Relaxed structures: Pbam Ru5Si3(100) on Pmn21 Cu2MgSiS4(110)

3 cells of Ru5Si3(100) on 2 of Cu2MgSiS4(110), with [010] along [1-10]; the film is strained by +2.1% and +0.8% in the plane and −1.4% along its normal. The learned potential PET-MAD placed the film on the substrate, for up to three pairs of terminations. DFT then relaxed up to 6 Å on each side of the interface, with the rest of the substrate held and the rest of the film rigid, and the same atoms of each slab alone.

The interface (32 Cu, 16 Mg, 75 Ru, 64 S and 61 Si atoms), relaxed in r2SCAN+rVV10:
248
Lattice="0 9.8552 0 -12.3078 0 0 0 0 44.8" pbc="T T F"
S -8.661 2.237 6.7
S -2.507 2.237 6.7
S -11.475 4.789 7.221
S -5.321 4.789 7.221
Mg -6.445 2.689 7.468
Mg -0.291 2.689 7.468
Cu -9.363 4.131 7.644
Cu -3.209 4.131 7.644
S -8.547 8.83 7.827
S -2.393 8.83 7.827
Si -9.212 0.908 8.28
Si -3.058 0.908 8.28
S -11.37 0.838 8.354
S -5.216 0.838 8.354
Cu -6.469 8.843 8.5
Cu -0.316 8.843 8.5
S -8.223 5.454 9.027
S -2.069 5.454 9.027
Si -12.23 5.375 9.115
Si -6.076 5.375 9.115
S -11.429 7.3 9.532
S -5.275 7.3 9.532
Cu -9.125 7.523 9.572
Cu -2.971 7.523 9.572
S -8.465 1.63 10.2
S -2.311 1.63 10.2
Cu -6.175 1.809 10.216
Cu -0.021 1.809 10.216
S -11.639 3.972 10.646
S -5.485 3.972 10.646
Mg -9.173 3.938 10.709
Mg -3.019 3.938 10.709
Mg -12.264 8.143 11.664
S -8.543 8.082 11.696
Mg -6.111 8.143 11.664
S -2.39 8.082 11.696
Cu -9.239 0.379 12.003
Cu -3.085 0.379 12.003
S -11.506 0.579 12.039
S -5.353 0.579 12.039
Cu -6.162 4.706 12.71
Cu -0.008 4.706 12.71
S -8.43 4.773 12.902
S -2.276 4.773 12.902
Si -9.184 6.746 13.237
Si -3.03 6.746 13.237
S -11.32 6.677 13.318
S -5.167 6.677 13.318
Si -12.261 1.226 13.933
Si -6.107 1.226 13.933
S -8.243 1.295 13.851
S -2.09 1.295 13.851
S -11.506 3.199 14.267
S -5.353 3.199 14.267
Cu -9.239 3.266 14.459
Cu -3.085 3.266 14.459
S -8.43 7.393 15.13
S -2.276 7.393 15.13
Cu -6.162 7.592 15.166
Cu -0.008 7.592 15.166
S -11.623 9.76 15.486
S -5.469 9.76 15.486
Mg -9.171 9.698 15.559
Mg -3.017 9.698 15.559
S -8.546 3.93 16.547
S -2.392 3.93 16.547
Mg -12.248 3.992 16.474
Mg -6.094 3.992 16.474
Cu -9.239 6.097 16.867
Cu -3.085 6.097 16.867
S -11.506 6.297 16.903
S -5.353 6.297 16.903
Cu -6.162 0.568 17.574
Cu -0.008 0.568 17.574
S -8.43 0.636 17.766
S -2.276 0.636 17.766
Si -9.184 2.609 18.1
Si -3.03 2.609 18.1
S -11.32 2.539 18.182
S -5.167 2.539 18.182
S -8.243 7.013 18.715
S -2.09 7.013 18.715
Si -12.261 6.944 18.796
Si -6.107 6.944 18.796
S -11.506 8.917 19.131
S -5.353 8.917 19.131
Cu -9.239 8.984 19.323
Cu -3.085 8.984 19.323
S -8.43 3.255 19.994
S -2.276 3.255 19.994
Cu -6.162 3.455 20.03
Cu -0.008 3.455 20.03
S -11.645 5.638 20.401
S -5.43 5.642 20.387
Mg -9.166 5.558 20.471
Mg -2.931 5.59 20.591
Mg -6.08 9.749 21.312
S -2.375 9.701 21.34
Mg -12.241 9.631 21.355
S -8.527 9.587 21.367
Cu -9.345 1.826 21.54
S -11.577 2.095 21.636
S -5.241 2.17 21.722
Cu -2.958 2.076 21.941
Cu -12.293 6.308 22.54
Cu -6.095 6.274 22.536
S -8.383 6.308 22.703
Si -9.182 8.272 22.923
S -2.219 6.418 22.973
S -5.049 8.288 22.979
Si -2.903 8.45 22.991
S -11.301 8.262 23.137
S -8.311 2.94 23.216
Si -6.235 3.024 23.398
Si -12.126 2.805 23.577
S -1.91 3.174 23.762
S -11.324 4.714 23.978
S -5.366 4.782 24.11
Cu -9.126 4.768 24.331
S -2.056 9.715 24.492
S -8.256 9.096 24.636
Cu -5.958 9.35 24.636
S -11.014 1.438 24.817
Mg -3.447 1.765 25.18
S -5.817 1.863 25.199
Cu -12.23 9.296 25.244
Mg -8.524 1.668 25.298
Cu -1.936 5.899 25.351
Ru -10.719 3.468 26.184
Ru -1.694 3.371 26.29
Ru -6.115 4.009 26.473
Si -10.688 8.05 26.481
Si -2.866 7.668 26.625
Si -5.981 8.037 26.559
Si -8.658 4.488 26.682
Ru -8.42 8.113 26.822
Ru -2.231 0.062 26.881
Si -3.775 4.208 26.863
Ru -6.392 0.489 26.999
Ru -10.544 0.616 27.009
Si -0.073 4.976 26.992
Ru -0.458 7.435 27.167
Ru -4.677 6.395 27.47
Ru -10.341 5.845 27.834
Ru -7.253 6.026 27.763
Ru -8.41 2.415 27.898
Ru -4.378 2.204 28.019
Ru -0.213 2.233 27.989
Ru -2.165 5.563 27.98
Si -4.263 9.704 28.206
Si -0.296 9.72 28.243
Si -8.461 0.068 28.297
Si -10.495 3.439 28.673
Si -2.291 3.296 28.838
Si -6.379 3.501 28.838
Ru -6.334 8.343 28.908
Ru -10.522 8.38 28.873
Ru -2.46 8.164 28.96
Ru -2.274 1.036 29.525
Ru -10.418 1.19 29.582
Ru -6.464 1.157 29.562
Ru -0.196 4.438 29.611
Ru -8.493 4.522 29.635
Ru -4.304 4.484 29.621
Si -0.243 7.02 29.557
Si -8.524 7.117 29.582
Si -4.383 6.983 29.759
Ru -10.522 6.069 30.515
Ru -6.469 6.061 30.501
Si -8.443 2.12 30.646
Si -4.341 2.073 30.605
Si -0.23 2.057 30.628
Ru -2.212 6.01 30.58
Ru -8.453 9.387 30.601
Ru -4.37 9.441 30.597
Ru -0.239 9.383 30.573
Ru -2.29 3.328 31.334
Ru -6.381 3.358 31.342
Ru -10.508 3.373 31.358
Si -10.507 8.273 31.429
Si -6.399 8.275 31.421
Si -2.307 8.279 31.427
Si -8.454 4.69 32.058
Si -4.352 4.69 32.058
Si -0.249 4.69 32.058
Ru -10.505 0.668 32.18
Ru -6.402 0.668 32.18
Ru -2.3 0.668 32.18
Ru -8.454 7.202 32.209
Ru -4.351 7.202 32.209
Ru -0.248 7.202 32.209
Ru -8.454 2.275 33.098
Ru -4.351 2.275 33.098
Ru -0.248 2.275 33.098
Ru -10.505 5.596 33.128
Ru -6.403 5.596 33.128
Ru -2.3 5.596 33.128
Si -8.454 9.618 33.249
Si -4.351 9.618 33.249
Si -0.249 9.618 33.249
Si -10.505 3.368 33.909
Si -6.402 3.368 33.909
Si -2.3 3.368 33.909
Ru -10.504 8.283 33.937
Ru -6.401 8.283 33.937
Ru -2.299 8.283 33.937
Ru -10.504 1.128 34.743
Ru -6.401 1.128 34.743
Ru -2.299 1.128 34.743
Si -8.451 7.009 34.667
Si -4.349 7.009 34.667
Si -0.246 7.009 34.667
Ru -8.453 4.519 34.784
Ru -4.35 4.519 34.784
Ru -0.247 4.519 34.784
Ru -8.451 9.379 35.621
Ru -4.349 9.379 35.621
Ru -0.246 9.379 35.621
Si -8.454 2.097 35.678
Si -4.351 2.097 35.678
Si -0.248 2.097 35.678
Ru -10.501 6.08 35.719
Ru -6.399 6.08 35.719
Ru -2.296 6.08 35.719
Ru -10.506 3.372 36.401
Ru -6.403 3.372 36.401
Ru -2.301 3.372 36.401
Si -10.501 8.34 36.523
Si -6.399 8.34 36.523
Si -2.296 8.34 36.523
Si -8.455 4.565 37.242
Si -4.353 4.565 37.242
Si -0.25 4.565 37.242
Ru -10.502 0.766 37.306
Ru -6.4 0.766 37.306
Ru -2.297 0.766 37.306
Ru -8.449 7.124 37.27
Ru -4.347 7.124 37.27
Ru -0.244 7.124 37.27
Ru -8.452 2.251 37.976
Ru -4.35 2.251 37.976
Ru -0.247 2.251 37.976
Si -8.454 9.482 38.047
Si -4.352 9.482 38.047
Si -0.249 9.482 38.047
Ru -10.507 5.431 38.166
Ru -6.404 5.431 38.166
Ru -2.301 5.431 38.166

The strained slab of Pbam Ru5Si3(100) alone (75 Ru and 45 Si atoms), relaxed in r2SCAN+rVV10:
120
Lattice="0 9.8552 0 -12.3078 0 0 0 0 25.6" pbc="T T F"
Si -2.284 7.859 6.879
Si -10.137 8.067 7.032
Si -6.742 8.074 7.032
Ru -10.587 3.208 7.057
Ru -6.291 3.222 7.052
Ru -2.285 3.155 7.051
Si -4.219 4.642 7.442
Si -0.35 4.643 7.444
Ru -2.287 0.404 7.47
Ru -10.531 0.544 7.488
Ru -6.354 0.552 7.49
Si -8.444 4.391 7.476
Ru -4.427 7.678 7.626
Ru -0.143 7.677 7.626
Ru -8.436 6.722 7.862
Ru -4.297 2.251 8.304
Ru -0.276 2.251 8.302
Ru -2.285 5.781 8.312
Ru -8.439 2.155 8.392
Ru -10.797 5.773 8.37
Ru -6.076 5.776 8.37
Si -8.441 9.62 8.634
Si -4.342 9.772 8.741
Si -0.231 9.772 8.741
Si -10.468 3.434 9.359
Si -6.412 3.432 9.356
Si -2.286 3.44 9.362
Ru -10.383 8.305 9.427
Ru -6.494 8.306 9.426
Ru -2.285 8.31 9.421
Ru -8.439 4.542 10.003
Si -4.311 6.989 9.985
Si -0.26 6.987 9.983
Ru -10.532 1.122 10.055
Ru -6.347 1.123 10.056
Ru -2.285 1.115 10.051
Ru -4.321 4.387 10.095
Ru -0.251 4.387 10.095
Si -8.439 7.014 10.218
Ru -2.285 6.034 11.002
Ru -10.576 6.057 11.014
Ru -6.303 6.058 11.014
Si -8.439 2.064 11.089
Ru -4.34 9.363 11.064
Ru -0.23 9.362 11.065
Ru -8.439 9.455 11.066
Si -4.339 2.012 11.166
Si -0.232 2.011 11.166
Ru -10.449 3.356 11.829
Ru -6.43 3.357 11.828
Ru -2.286 3.335 11.855
Si -10.479 8.276 11.922
Si -6.4 8.277 11.922
Si -2.285 8.26 11.909
Si -8.44 4.688 12.549
Si -4.338 4.688 12.549
Si -0.235 4.688 12.549
Ru -10.491 0.666 12.671
Ru -6.388 0.666 12.671
Ru -2.285 0.666 12.671
Ru -8.439 7.2 12.7
Ru -4.337 7.2 12.7
Ru -0.234 7.2 12.7
Ru -8.439 2.273 13.589
Ru -4.337 2.273 13.589
Ru -0.234 2.273 13.589
Ru -10.491 5.594 13.619
Ru -6.388 5.594 13.619
Ru -2.286 5.594 13.619
Si -8.44 9.616 13.74
Si -4.337 9.616 13.74
Si -0.234 9.616 13.74
Si -10.491 3.365 14.4
Si -6.388 3.365 14.4
Si -2.286 3.365 14.4
Ru -10.49 8.28 14.427
Ru -6.387 8.28 14.427
Ru -2.285 8.28 14.427
Ru -10.49 1.126 15.234
Ru -6.387 1.126 15.234
Ru -2.285 1.126 15.234
Si -8.437 7.007 15.158
Si -4.334 7.007 15.158
Si -0.232 7.007 15.158
Ru -8.438 4.516 15.275
Ru -4.336 4.516 15.275
Ru -0.233 4.516 15.275
Ru -8.437 9.377 16.112
Ru -4.335 9.377 16.112
Ru -0.232 9.377 16.112
Si -8.439 2.095 16.168
Si -4.337 2.095 16.168
Si -0.234 2.095 16.168
Ru -10.487 6.078 16.21
Ru -6.385 6.078 16.21
Ru -2.282 6.078 16.21
Ru -10.492 3.369 16.892
Ru -6.389 3.369 16.892
Ru -2.286 3.369 16.892
Si -10.487 8.337 17.014
Si -6.384 8.337 17.014
Si -2.282 8.337 17.014
Si -8.441 4.562 17.733
Si -4.338 4.562 17.733
Si -0.236 4.562 17.733
Ru -10.488 0.764 17.797
Ru -6.385 0.764 17.797
Ru -2.283 0.764 17.797
Ru -8.435 7.122 17.761
Ru -4.332 7.122 17.761
Ru -0.23 7.122 17.761
Ru -8.438 2.249 18.466
Ru -4.335 2.249 18.466
Ru -0.233 2.249 18.466
Si -8.44 9.48 18.538
Si -4.338 9.48 18.538
Si -0.235 9.48 18.538
Ru -10.492 5.429 18.657
Ru -6.39 5.429 18.657
Ru -2.287 5.429 18.657
